Relaxed structures from a DFT study of gaseous Rh(EtCp)2; name: bis(ethylcyclopentadienyl)rhodium

They can include metastable forms and fragments. An ion may have rearranged or come apart. Learned potentials proposed many of the starting structures.

The neutral form of Rh(EtCp)2 (14 C, 18 H and 1 Rh atoms, doublet), relaxed in ωB97X-D3(BJ):
33
pbc="F F F"
Rh 1.107 0.184 -0.318
C 0.261 1.209 -2.187
C -0.565 0.118 -1.772
C -2.023 0.18 -1.4
C -2.452 1.507 -0.779
C 0.194 -1.101 -1.946
C 1.501 -0.752 -2.342
C 1.559 0.687 -2.438
H -0.02 2.261 -2.2
H -2.243 -0.648 -0.706
H -2.626 -0.016 -2.306
H -3.509 1.477 -0.472
H -1.839 1.738 0.106
H -2.337 2.34 -1.49
H -0.181 -2.108 -1.763
H 2.328 -1.437 -2.524
H 2.433 1.264 -2.74
C 0.835 1.273 1.657
C 0.504 -0.127 1.79
C -0.837 -0.658 2.224
C -1.104 -2.1 1.796
C 1.71 -0.88 1.621
C 2.722 0.027 1.211
C 2.188 1.367 1.275
H 0.138 2.102 1.784
H -0.907 -0.581 3.324
H -1.622 0.004 1.824
H -2.118 -2.417 2.086
H -1.005 -2.206 0.705
H -0.392 -2.797 2.264
H 1.808 -1.962 1.689
H 3.752 -0.232 0.966
H 2.739 2.282 1.059

The cation of Rh(EtCp)2 (14 C, 18 H and 1 Rh atoms, charge +1, singlet), relaxed in ωB97X-D3(BJ):
33
pbc="F F F"
Rh 1.11 0.188 -0.321
C 0.296 1.227 -2.034
C -0.561 0.117 -1.721
C -2.022 0.17 -1.374
C -2.486 1.501 -0.787
C 0.234 -1.071 -1.846
C 1.557 -0.699 -2.246
C 1.595 0.725 -2.363
H 0.008 2.277 -2.019
H -2.25 -0.66 -0.687
H -2.583 -0.044 -2.3
H -3.551 1.453 -0.521
H -1.92 1.758 0.122
H -2.366 2.326 -1.506
H -0.115 -2.087 -1.666
H 2.389 -1.38 -2.42
H 2.461 1.323 -2.642
C 0.819 1.249 1.54
C 0.483 -0.131 1.742
C -0.847 -0.658 2.204
C -1.117 -2.113 1.828
C 1.668 -0.893 1.465
C 2.722 0.008 1.115
C 2.196 1.336 1.159
H 0.137 2.091 1.661
H -0.877 -0.545 3.302
H -1.64 0 1.814
H -2.12 -2.416 2.162
H -1.061 -2.263 0.739
H -0.395 -2.796 2.302
H 1.752 -1.978 1.51
H 3.741 -0.27 0.85
H 2.743 2.252 0.936

The anion of Rh(EtCp)2 (14 C, 18 H and 1 Rh atoms, charge -1, triplet), relaxed in ωB97X-D3(BJ):
33
pbc="F F F"
Rh 0.006 -0.009 -0.001
C 0.432 -0.803 -2.179
C 0.241 0.617 -2.195
C 1.259 1.666 -2.571
C 2.66 1.401 -2.018
C -1.147 0.856 -1.942
C -1.803 -0.399 -1.785
C -0.83 -1.422 -1.929
H 1.37 -1.326 -2.374
H 0.901 2.643 -2.2
H 1.314 1.758 -3.674
H 3.365 2.202 -2.304
H 2.624 1.327 -0.92
H 3.064 0.448 -2.399
H -1.618 1.841 -1.897
H -2.858 -0.543 -1.542
H -1.004 -2.495 -1.826
C -0.123 1.167 2.092
C -0.499 -0.207 2.224
C -1.861 -0.71 2.637
C -2.271 -2.022 1.966
C 0.691 -0.986 2.049
C 1.783 -0.094 1.827
C 1.28 1.234 1.854
H -0.802 2.017 2.188
H -1.896 -0.838 3.737
H -2.604 0.07 2.395
H -3.279 -2.34 2.286
H -2.261 -1.904 0.871
H -1.568 -2.833 2.216
H 0.762 -2.073 2.12
H 2.815 -0.387 1.624
H 1.856 2.144 1.671
